Relaxed structures: Ia-3 Dy2O3(110) on R-3m RbErO2(10-14)

2 cells of Dy2O3(110) on 6 of RbErO2(10-14), with [001] along [1-210]; the film is strained by +1.4% and −2.8% in the plane and +0.9% along its normal. The learned potential PET-MAD placed the film on the substrate, for up to three pairs of terminations. DFT then relaxed up to 6 Å on each side of the interface, with the rest of the substrate held and the rest of the film rigid, and the same atoms of each slab alone.

The interface (80 Dy, 48 Er, 216 O and 48 Rb atoms), relaxed in r2SCAN+rVV10:
392
Lattice="10.2743 0 0 0 15.1598 0 0 0 51.2" pbc="T T F"
Rb 1.72 4.24 6.6
Rb 5.145 4.24 6.6
Rb 8.569 4.24 6.6
Rb 1.72 11.82 6.6
Rb 5.145 11.82 6.6
Rb 8.569 11.82 6.6
O 3.421 6.588 6.904
O 6.846 6.588 6.904
O 10.271 6.588 6.904
O 3.421 14.168 6.904
O 6.846 14.168 6.904
O 10.271 14.168 6.904
Er 1.711 0.403 7.175
Er 5.135 0.403 7.175
Er 8.56 0.403 7.175
Er 1.711 7.983 7.175
Er 5.135 7.983 7.175
Er 8.56 7.983 7.175
O 3.422 1.973 7.283
O 6.847 1.973 7.283
O 10.272 1.973 7.283
O 3.422 9.553 7.283
O 6.847 9.553 7.283
O 10.272 9.553 7.283
O 1.711 0.576 9.357
O 5.136 0.576 9.357
O 8.561 0.576 9.357
O 1.711 8.156 9.357
O 5.136 8.156 9.357
O 8.561 8.156 9.357
Er -0.001 2.123 9.565
Er 3.424 2.123 9.565
Er 6.849 2.123 9.565
Rb 0.003 5.798 9.564
Rb 3.427 5.798 9.564
Rb 6.852 5.798 9.564
Er -0.001 9.703 9.565
Er 3.424 9.703 9.565
Er 6.849 9.703 9.565
Rb 0.003 13.377 9.564
Rb 3.427 13.377 9.564
Rb 6.852 13.377 9.564
O 1.711 3.577 9.851
O 5.136 3.577 9.851
O 8.56 3.577 9.851
O 1.711 11.157 9.851
O 5.136 11.157 9.851
O 8.56 11.157 9.851
O 0 2.153 11.912
O 3.425 2.153 11.912
O 6.849 2.153 11.912
O 0 9.733 11.912
O 3.425 9.733 11.912
O 6.849 9.733 11.912
Er 1.712 3.633 12.166
Er 5.137 3.633 12.166
Er 8.562 3.633 12.166
Rb 1.712 7.423 12.166
Rb 5.137 7.423 12.166
Rb 8.562 7.423 12.166
Er 1.712 11.213 12.166
Er 5.137 11.213 12.166
Er 8.562 11.213 12.166
Rb 1.712 15.003 12.166
Rb 5.137 15.003 12.166
Rb 8.562 15.003 12.166
O 0 5.113 12.42
O 3.425 5.113 12.42
O 6.849 5.113 12.42
O 0 12.693 12.42
O 3.425 12.693 12.42
O 6.849 12.693 12.42
O 1.712 3.7 14.443
O 5.137 3.7 14.443
O 8.562 3.7 14.443
O 1.712 11.28 14.443
O 5.137 11.28 14.443
O 8.562 11.28 14.443
Rb 0 1.39 14.696
Rb 3.425 1.39 14.696
Rb 6.849 1.39 14.696
Er 0 5.18 14.696
Er 3.425 5.18 14.696
Er 6.849 5.18 14.696
Rb 0 8.97 14.696
Rb 3.425 8.97 14.696
Rb 6.849 8.97 14.696
Er 0 12.76 14.696
Er 3.425 12.76 14.696
Er 6.849 12.76 14.696
O 1.712 6.66 14.95
O 5.137 6.66 14.95
O 8.562 6.66 14.95
O 1.712 14.24 14.95
O 5.137 14.24 14.95
O 8.562 14.24 14.95
O 0 5.248 16.973
O 3.425 5.248 16.973
O 6.849 5.248 16.973
O 0 12.828 16.973
O 3.425 12.828 16.973
O 6.849 12.828 16.973
Rb 1.712 2.938 17.227
Rb 5.137 2.938 17.227
Rb 8.562 2.938 17.227
Er 1.712 6.728 17.227
Er 5.137 6.728 17.227
Er 8.562 6.728 17.227
Rb 1.712 10.518 17.227
Rb 5.137 10.518 17.227
Rb 8.562 10.518 17.227
Er 1.712 14.308 17.227
Er 5.137 14.308 17.227
Er 8.562 14.308 17.227
O 0 0.628 17.48
O 3.425 0.628 17.48
O 6.849 0.628 17.48
O 0 8.208 17.48
O 3.425 8.208 17.48
O 6.849 8.208 17.48
O 1.712 6.795 19.503
O 5.137 6.795 19.503
O 8.562 6.795 19.503
O 1.712 14.375 19.503
O 5.137 14.375 19.503
O 8.562 14.375 19.503
Er 0 0.695 19.757
Er 3.425 0.695 19.757
Er 6.849 0.695 19.757
Rb 0 4.485 19.757
Rb 3.425 4.485 19.757
Rb 6.849 4.485 19.757
Er 0 8.275 19.757
Er 3.425 8.275 19.757
Er 6.849 8.275 19.757
Rb 0 12.065 19.757
Rb 3.425 12.065 19.757
Rb 6.849 12.065 19.757
O 1.712 2.175 20.011
O 5.137 2.175 20.011
O 8.562 2.175 20.011
O 1.712 9.755 20.011
O 5.137 9.755 20.011
O 8.562 9.755 20.011
O 3.472 0.783 21.991
O 6.909 0.768 22.045
O 6.787 8.347 22.032
O 10.226 8.342 22.015
O 3.397 8.351 22.024
O 0.034 0.769 22.053
Er 1.77 2.247 22.246
Rb 1.737 6.043 22.178
Er 1.638 9.825 22.247
Rb 1.67 13.605 22.228
Er 5.218 2.217 22.321
Er 8.626 2.218 22.318
Rb 8.527 6.038 22.303
Er 5.083 9.807 22.29
Er 8.48 9.837 22.297
Rb 5.165 13.602 22.317
Rb 5.123 6.044 22.419
Rb 8.571 13.658 22.412
O 0.021 3.718 22.493
O 3.558 3.674 22.516
O 10.179 11.287 22.477
O 3.384 11.271 22.551
O 6.728 11.3 22.639
O 6.937 3.668 22.734
O 1.785 2.341 24.459
O 1.576 9.885 24.476
O 8.419 9.915 24.525
Rb 3.449 0.029 24.568
Er 0.26 3.942 24.707
O 1.941 5.258 24.725
Rb 10.224 7.666 24.703
O 5.254 2.265 24.776
Er 3.483 3.731 24.783
Rb 3.134 7.643 24.805
Er 10.17 11.336 24.766
Er 3.154 11.427 24.757
O 1.528 12.813 24.834
O 8.801 2.328 24.885
Rb 6.795 7.632 24.907
O 5.004 9.857 24.87
Er 6.747 11.427 24.934
Er 6.977 3.817 24.999
O 8.71 5.3 25.033
O 4.888 12.84 25.044
Rb 6.979 0.019 25.08
Rb 0.329 0.077 25.053
O 8.494 12.839 25.171
O 5.222 5.22 25.279
O 9.884 11.09 26.989
Dy 9.193 2.192 27.136
O 3.539 3.517 27.054
O 0.323 3.905 27.052
Dy 4.676 9.671 27.114
O 3.099 15.13 27.128
Dy 9.166 5.676 27.218
O 8.025 7.636 27.209
O 3.215 11.208 27.205
O 6.202 11.419 27.172
Dy 4.408 13.242 27.227
O 7.653 3.709 27.251
Dy 4.33 5.6 27.315
Dy 9.235 13.145 27.327
O 8.645 0.117 27.414
O 0.52 7.149 27.435
O 3.696 7.704 27.448
Dy 4.587 1.578 27.497
O 5.791 14.834 27.467
Dy 9.718 9.066 27.632
Dy 1.891 3.466 28.666
O 0.637 13.332 28.749
O 0.444 1.681 28.816
O 5.792 5.714 28.848
Dy 2.015 7.453 29.009
O 5.695 9.269 29.021
Dy 1.991 15.092 29.013
O 6.179 1.952 29.081
O 2.963 5.407 29.144
O 1.092 9.474 29.096
Dy 7.138 11.008 29.076
Dy 7.135 15.092 29.128
Dy 7.126 7.497 29.205
Dy 1.941 11.534 29.154
O 8.124 12.992 29.21
O 3.321 1.779 29.337
O 3.434 13.288 29.305
Dy 7.056 3.967 29.412
O 8.536 5.712 29.374
O 8.511 9.332 29.453
O 1.024 3.776 30.796
Dy 4.497 5.837 30.768
O 0.509 7.248 30.847
Dy 9.747 13.451 30.77
O 3.287 7.775 30.928
O 6.08 11.377 30.89
O 5.625 14.847 30.857
O 8.482 0.216 30.956
Dy 4.861 1.799 30.99
Dy 10.056 1.812 30.968
Dy 4.801 9.377 31.047
Dy 10.108 9.38 31.021
O 3.263 10.972 31.018
O 8.452 3.369 31.069
O 0.525 11.522 31.095
O 1.043 15.012 31.114
O 5.613 3.924 31.162
Dy 9.713 5.332 31.228
O 6.074 7.387 31.193
Dy 4.493 12.94 31.22
O 3.31 1.888 32.565
Dy 1.978 7.249 32.642
O 8.447 9.468 32.565
Dy 7.115 14.829 32.642
O 3.45 5.442 32.653
O 8.587 13.022 32.653
O 8.096 5.734 32.796
O 2.958 13.314 32.796
Dy 1.98 3.697 32.877
Dy 7.115 3.696 32.878
Dy 1.978 11.276 32.878
Dy 7.117 11.277 32.877
O 6.136 1.661 32.961
O 0.998 9.24 32.961
Dy 1.982 0.147 33.113
O 0.508 1.953 33.101
Dy 7.119 7.727 33.113
O 5.645 9.533 33.101
O 0.648 5.507 33.19
O 5.786 13.087 33.19
Dy 4.546 2.046 34.521
Dy 9.683 9.626 34.521
O 8.594 3.469 34.614
O 2.964 7.564 34.62
O 3.457 11.049 34.614
O 8.101 15.143 34.62
O 5.788 4.012 34.687
O 0.65 11.591 34.687
Dy 4.216 5.593 34.763
Dy 9.348 5.593 34.763
O 5.789 7.175 34.838
Dy 4.211 13.172 34.763
Dy 9.354 13.173 34.763
O 0.652 14.755 34.838
O 3.46 0.133 34.912
O 2.967 3.619 34.907
O 8.597 7.712 34.912
O 8.105 11.199 34.907
Dy 9.686 1.558 35.003
Dy 4.549 9.138 35.003
O 0.651 5.674 36.335
O 5.788 13.254 36.335
O 5.644 1.654 36.424
Dy 7.12 3.458 36.411
O 0.507 9.234 36.424
Dy 1.983 11.038 36.411
O 0.998 1.943 36.564
Dy 1.98 7.487 36.648
Dy 7.116 7.486 36.648
O 6.135 9.523 36.564
Dy 1.979 15.066 36.648
Dy 7.117 15.067 36.648
O 8.097 5.449 36.733
O 2.959 13.029 36.733
Dy 1.976 3.936 36.884
O 3.451 5.74 36.87
Dy 7.113 11.515 36.884
O 8.588 13.319 36.87
O 8.444 1.719 36.961
O 3.307 9.299 36.961
Dy 9.685 5.835 38.291
Dy 4.548 13.415 38.291
O 6.127 3.777 38.389
O 5.634 7.262 38.383
O 0.99 11.357 38.389
O 0.497 14.842 38.383
O 3.307 0.221 38.457
Dy 4.88 1.8 38.533
Dy 10.022 1.8 38.533
O 8.444 7.801 38.457
Dy 4.885 9.38 38.533
Dy 10.017 9.38 38.533
O 3.308 3.385 38.61
O 8.445 10.964 38.61
O 0.501 3.925 38.681
O 0.994 7.411 38.676
O 5.638 11.505 38.681
O 6.131 14.991 38.676
Dy 4.548 5.348 38.775
Dy 9.686 12.928 38.775
O 8.443 1.877 40.1
O 3.306 9.457 40.1
O 8.6 5.454 40.202
Dy 7.122 7.243 40.197
O 3.463 13.034 40.202
Dy 1.985 14.823 40.197
O 2.951 5.732 40.35
O 8.088 13.312 40.35
Dy 1.991 3.688 40.413
Dy 7.117 3.707 40.403
Dy 1.98 11.287 40.403
Dy 7.128 11.268 40.413
O 1.006 1.653 40.487
O 6.143 9.233 40.487
Dy 7.121 0.161 40.627
Dy 1.984 7.741 40.627
O 5.641 1.957 40.666
O 5.772 5.505 40.742
O 0.504 9.537 40.666
O 0.634 13.085 40.742
Dy 9.724 2.051 42.076
Dy 4.587 9.631 42.076
O 3.45 3.449 42.197
O 0.653 3.99 42.189
O 8.142 7.572 42.172
O 8.587 11.029 42.197
O 5.79 11.57 42.189
O 3.005 15.152 42.172
Dy 9.403 5.604 42.34
Dy 4.266 13.184 42.34
O 8.607 0.124 42.444
O 8.108 3.654 42.419
Dy 4.197 5.561 42.385
O 0.693 7.223 42.44
O 3.47 7.704 42.444
O 2.971 11.234 42.419
Dy 9.335 13.14 42.385
O 5.83 14.803 42.44
Dy 4.623 1.604 42.709
Dy 9.761 9.184 42.709
O 5.815 5.636 43.849
O 0.678 13.216 43.849
O 0.547 1.623 43.899
Dy 2.016 3.374 43.912
O 5.684 9.203 43.899
Dy 7.153 10.954 43.912
Dy 2.077 7.505 44.042
Dy 7.214 15.085 44.042
Dy 7.156 7.522 44.1
Dy 2.019 15.101 44.1
O 6.372 1.969 44.16
O 2.668 5.455 44.202
O 1.234 9.549 44.16
O 7.805 13.035 44.202
Dy 7.141 4.061 44.271
Dy 2.003 11.641 44.271
O 3.28 1.69 44.447
O 8.576 5.696 44.392
O 8.417 9.27 44.447
O 3.439 13.276 44.392

The strained slab of Ia-3 Dy2O3(110) alone (80 Dy and 120 O atoms), relaxed in r2SCAN+rVV10:
200
Lattice="10.2743 0 0 0 15.1598 0 0 0 30.72" pbc="T T F"
Dy 9.579 2.179 6.748
O 8.062 7.517 6.692
Dy 4.442 9.759 6.748
O 2.925 15.097 6.691
O 3.701 3.524 6.777
O 0.57 3.977 6.802
O 8.838 11.104 6.777
O 5.707 11.556 6.802
Dy 9.317 5.64 6.937
Dy 4.18 13.22 6.937
O 8.721 0.143 6.957
O 8.096 3.631 7.009
Dy 4.181 5.612 6.978
O 3.583 7.723 6.957
O 2.959 11.211 7.009
Dy 9.318 13.192 6.978
Dy 4.47 1.49 7.138
O 0.525 7.174 7.102
Dy 9.607 9.07 7.138
O 5.662 14.754 7.102
Dy 1.992 3.493 8.369
O 5.763 5.682 8.364
Dy 7.129 11.072 8.369
O 0.625 13.262 8.364
O 0.471 1.708 8.486
O 5.609 9.288 8.486
O 6.111 1.971 8.642
Dy 1.988 7.564 8.621
O 0.974 9.55 8.642
Dy 7.125 15.144 8.622
Dy 7.074 7.508 8.654
Dy 1.937 15.088 8.654
O 2.983 5.496 8.751
O 8.12 13.076 8.751
Dy 7.079 3.942 8.944
Dy 1.942 11.521 8.944
O 3.299 1.686 8.984
O 8.543 5.768 8.958
O 8.436 9.266 8.984
O 3.406 13.348 8.958
O 1.024 3.813 10.413
Dy 4.54 5.882 10.379
O 0.514 7.286 10.44
O 6.161 11.393 10.413
Dy 9.678 13.461 10.379
O 5.651 14.866 10.439
O 8.456 0.249 10.527
O 3.319 7.829 10.527
Dy 4.887 1.807 10.591
Dy 10.018 1.839 10.601
Dy 4.881 9.418 10.601
Dy 10.024 9.387 10.591
O 8.444 3.407 10.656
O 5.618 3.948 10.745
O 6.119 7.423 10.727
O 3.307 10.987 10.656
O 0.481 11.528 10.745
O 0.982 15.003 10.727
Dy 9.702 5.373 10.823
Dy 4.564 12.953 10.823
O 3.31 1.913 12.155
O 3.45 5.467 12.243
Dy 1.978 7.274 12.232
O 8.447 9.493 12.155
O 8.587 13.047 12.243
Dy 7.115 14.854 12.232
O 8.096 5.76 12.386
O 2.958 13.339 12.386
Dy 1.98 3.723 12.467
Dy 7.115 3.722 12.468
Dy 1.978 11.302 12.468
Dy 7.117 11.303 12.467
O 6.136 1.686 12.551
O 0.998 9.266 12.551
Dy 1.982 0.172 12.703
O 0.508 1.979 12.691
Dy 7.119 7.752 12.703
O 5.645 9.559 12.691
O 0.649 5.533 12.78
O 5.786 13.113 12.78
Dy 4.546 2.071 14.111
Dy 9.683 9.651 14.111
O 8.101 0.009 14.209
O 8.594 3.494 14.203
O 2.964 7.589 14.209
O 3.457 11.074 14.203
O 5.788 4.037 14.277
O 0.65 11.617 14.277
Dy 4.217 5.619 14.352
Dy 9.349 5.618 14.353
O 5.789 7.2 14.428
Dy 4.212 13.198 14.353
Dy 9.354 13.199 14.352
O 0.652 14.78 14.428
O 3.46 0.158 14.502
O 2.968 3.645 14.497
O 8.597 7.738 14.502
O 8.105 11.225 14.497
Dy 9.686 1.583 14.593
Dy 4.549 9.163 14.593
O 0.651 5.699 15.924
O 5.788 13.279 15.924
O 5.644 1.679 16.014
Dy 7.12 3.484 16.001
O 0.507 9.259 16.014
Dy 1.983 11.064 16.001
O 0.998 1.969 16.154
Dy 1.98 7.512 16.238
Dy 7.117 7.511 16.238
O 6.135 9.549 16.154
Dy 1.979 15.091 16.238
Dy 7.118 15.092 16.238
O 8.097 5.474 16.323
O 2.96 13.054 16.323
Dy 1.976 3.961 16.474
O 3.451 5.765 16.46
Dy 7.113 11.541 16.474
O 8.588 13.345 16.46
O 8.444 1.744 16.551
O 3.307 9.324 16.551
Dy 9.685 5.86 17.881
Dy 4.548 13.44 17.881
O 3.307 0.246 18.047
O 6.127 3.802 17.979
O 5.634 7.287 17.973
O 8.444 7.826 18.047
O 0.99 11.382 17.979
O 0.497 14.867 17.973
Dy 4.88 1.825 18.122
Dy 10.022 1.825 18.123
Dy 4.885 9.405 18.123
Dy 10.017 9.405 18.122
O 3.308 3.41 18.2
O 8.445 10.99 18.2
O 0.501 3.951 18.271
O 0.994 7.436 18.266
O 5.638 11.531 18.271
O 6.131 15.016 18.266
Dy 4.549 5.373 18.365
Dy 9.686 12.953 18.365
O 8.443 1.902 19.69
O 3.306 9.482 19.69
O 8.6 5.479 19.792
Dy 7.122 7.268 19.787
O 3.463 13.059 19.792
Dy 1.985 14.848 19.787
O 2.951 5.757 19.939
O 8.088 13.337 19.939
Dy 1.991 3.714 20.003
Dy 7.117 3.732 19.993
Dy 1.98 11.312 19.993
Dy 7.128 11.294 20.003
O 1.006 1.678 20.077
O 6.143 9.258 20.077
Dy 7.121 0.186 20.217
Dy 1.984 7.766 20.217
O 5.641 1.982 20.256
O 5.772 5.531 20.332
O 0.504 9.562 20.256
O 0.634 13.111 20.332
Dy 9.724 2.077 21.666
Dy 4.587 9.657 21.666
O 3.005 0.017 21.762
O 3.45 3.474 21.786
O 0.653 4.015 21.779
O 8.142 7.597 21.762
O 8.587 11.054 21.786
O 5.79 11.595 21.779
Dy 9.403 5.63 21.93
Dy 4.266 13.21 21.93
O 8.607 0.15 22.034
O 8.108 3.679 22.009
Dy 4.198 5.586 21.975
O 0.693 7.248 22.03
O 3.47 7.729 22.034
O 2.971 11.259 22.009
Dy 9.335 13.166 21.975
O 5.83 14.828 22.03
Dy 4.624 1.629 22.299
Dy 9.761 9.209 22.299
O 5.815 5.662 23.438
O 0.678 13.241 23.438
O 0.547 1.649 23.489
Dy 2.016 3.4 23.502
O 5.684 9.228 23.489
Dy 7.153 10.98 23.502
Dy 2.077 7.53 23.631
Dy 7.214 15.11 23.631
O 6.372 1.994 23.75
Dy 7.156 7.547 23.69
O 1.235 9.574 23.75
Dy 2.019 15.127 23.69
O 2.668 5.48 23.792
O 7.805 13.06 23.792
Dy 7.141 4.087 23.861
Dy 2.003 11.666 23.861
O 3.28 1.715 24.037
O 8.576 5.722 23.981
O 8.417 9.295 24.037
O 3.439 13.302 23.981
